Relaxed structures: PdGeS

One point defect at a time was put into PdGeS: S vacancy; Ge vacancy; S-on-Pd antisite. The perfect cell has 24 atoms. Its lattice was held, and the atoms relaxed.

A neutral S vacancy in PdGeS (Pca21), 24-atom cell, relaxed in r2SCAN:
23
Lattice="-5.909 0 -5.8721 5.909 0 -5.8721 0 -5.9681 -5.8721" pbc="T T T"
S -0.662 -5.121 -14.016
Ge 2.284 -3.8 -12.376
Ge -0.624 -2.153 -12.39
Pd -0.007 -4.432 -11.761
S -2.228 -5.16 -11.073
S 3.593 -5.165 -11.069
S 0.722 -0.812 -11.044
Ge 0.664 -3.803 -9.485
Ge -2.337 -2.19 -9.485
Ge -5.245 -3.728 -9.444
Ge 3.622 -2.17 -9.412
Pd -2.966 -4.477 -8.789
Pd 2.937 -4.461 -8.789
Pd -0.026 -1.503 -8.787
S -0.667 -5.138 -8.158
S -3.657 -0.803 -8.214
S 2.256 -0.813 -8.095
Ge -0.826 -2.403 -6.683
Ge 2.345 -3.75 -6.482
Pd -2.925 -1.491 -5.866
Pd 3.019 -1.467 -5.882
Pd 0.05 -4.506 -5.845
Pd -0.01 -1.455 -2.926

A neutral S vacancy in PdGeS (Pca21), 24-atom cell, relaxed in PBEsol:
23
Lattice="-5.8588 0 -5.8255 5.8588 0 -5.8255 0 -5.8999 -5.8255" pbc="T T T"
S -0.66 -5.071 -13.892
Ge 2.247 -3.75 -12.284
Ge -0.648 -2.151 -12.317
Pd -0.027 -4.416 -11.667
S -2.208 -5.109 -10.966
S 3.574 -5.11 -10.963
S 0.709 -0.805 -10.949
Ge 0.677 -3.751 -9.42
Ge -5.178 -3.678 -9.385
Ge -2.296 -2.17 -9.417
Ge 3.61 -2.148 -9.354
Pd -2.917 -4.449 -8.717
Pd 2.936 -4.433 -8.719
Pd -0.002 -1.455 -8.719
S -0.664 -5.088 -8.079
S -3.623 -0.782 -8.126
S 2.235 -0.789 -8.023
Ge -0.832 -2.372 -6.633
Ge 2.302 -3.702 -6.437
Pd 0.025 -4.486 -5.8
Pd -2.926 -1.445 -5.822
Pd 2.969 -1.423 -5.836
Pd 0.013 -1.41 -2.91

A neutral Ge vacancy in PdGeS (Pca21), 24-atom cell, relaxed in r2SCAN:
23
Lattice="-5.909 0 -5.8721 5.909 0 -5.8721 0 -5.9681 -5.8721" pbc="T T T"
S -0.518 -4.948 -14.191
Ge 2.305 -3.801 -12.386
Ge -0.666 -2.176 -12.383
Pd 0.007 -4.486 -11.787
S -2.283 -5.171 -11.098
S 3.604 -5.175 -11.074
S 0.674 -0.822 -11.064
Ge 0.661 -3.772 -9.479
Ge -2.31 -2.216 -9.427
Ge 3.63 -2.185 -9.417
Pd -2.908 -4.534 -8.786
Pd 2.969 -4.485 -8.797
Pd -0.028 -1.446 -8.81
S -0.731 -5.137 -8.074
S -3.621 -0.838 -8.136
S 2.27 -0.84 -8.125
Ge -0.681 -2.165 -6.557
Ge 2.287 -3.819 -6.519
Pd -0.029 -4.509 -5.914
Pd -2.949 -1.506 -5.849
Pd 2.949 -1.521 -5.85
S 0.636 -0.891 -5.195
Pd -0.021 -1.405 -2.893

A neutral Ge vacancy in PdGeS (Pca21), 24-atom cell, relaxed in PBEsol:
23
Lattice="-5.8588 0 -5.8255 5.8588 0 -5.8255 0 -5.8999 -5.8255" pbc="T T T"
S -0.511 -4.898 -14.073
Ge 2.265 -3.746 -12.308
Ge -0.676 -2.162 -12.298
Pd -0.01 -4.467 -11.689
S -2.254 -5.12 -10.999
S 3.58 -5.12 -10.975
S 0.677 -0.8 -10.963
Ge 0.667 -3.73 -9.406
Ge -2.275 -2.199 -9.367
Ge 3.62 -2.17 -9.357
Pd -2.88 -4.505 -8.731
Pd 2.961 -4.459 -8.728
Pd -0.007 -1.407 -8.744
S -3.591 -0.812 -8.056
S 2.246 -0.819 -8.051
S -0.733 -5.099 -7.999
Ge 2.244 -3.763 -6.471
Ge -0.688 -2.154 -6.514
Pd -0.042 -4.481 -5.849
Pd -2.942 -1.46 -5.804
Pd 2.907 -1.47 -5.81
S 0.64 -0.859 -5.145
Pd 0.007 -1.372 -2.878

A neutral S-on-Pd antisite in PdGeS (Pca21), 24-atom cell, relaxed in r2SCAN:
24
Lattice="-5.909 0 -5.8721 5.909 0 -5.8721 0 -5.9681 -5.8721" pbc="T T T"
S -0.695 -5.166 -14.114
Ge 2.309 -3.858 -12.362
Ge -0.627 -2.183 -12.364
Pd -0.021 -4.506 -11.798
S -2.33 -5.178 -11.122
S 3.561 -5.198 -11.057
S 0.725 -0.976 -11.022
Ge 0.567 -3.868 -9.467
Ge -2.317 -2.206 -9.452
Ge 3.577 -2.22 -9.453
Ge -5.214 -3.699 -9.309
Pd -2.991 -4.509 -8.827
Pd 2.879 -4.513 -8.839
Pd -0.016 -1.561 -8.822
S -0.77 -5.201 -8.226
S 2.262 -0.844 -8.152
S -3.663 -0.842 -8.142
Ge 2.473 -3.712 -6.578
Ge -0.671 -2.065 -6.536
Pd -2.962 -1.556 -5.864
Pd 2.99 -1.467 -5.863
S 0.329 -4.027 -5.753
S 0.668 -0.795 -5.22
Pd -0.063 -1.469 -2.93

A neutral S-on-Pd antisite in PdGeS (Pca21), 24-atom cell, relaxed in PBEsol:
24
Lattice="-5.8588 0 -5.8255 5.8588 0 -5.8255 0 -5.8999 -5.8255" pbc="T T T"
S -0.699 -5.118 -13.982
Ge 2.276 -3.804 -12.275
Ge -0.637 -2.156 -12.274
Pd -0.037 -4.478 -11.705
S -2.298 -5.129 -11.019
S 3.557 -5.146 -10.964
S 0.726 -0.935 -10.922
Ge 0.582 -3.81 -9.403
Ge -2.282 -2.189 -9.387
Ge 3.561 -2.201 -9.387
Ge -5.157 -3.655 -9.25
Pd -2.951 -4.484 -8.763
Pd 2.873 -4.488 -8.771
Pd -0.001 -1.512 -8.751
S -0.767 -5.141 -8.133
S -3.641 -0.825 -8.064
S 2.235 -0.823 -8.072
Ge 2.436 -3.665 -6.539
Ge -0.683 -2.052 -6.498
Pd -2.95 -1.509 -5.822
Pd 2.941 -1.428 -5.818
S 0.289 -4.034 -5.727
S 0.671 -0.789 -5.164
Pd -0.044 -1.429 -2.911
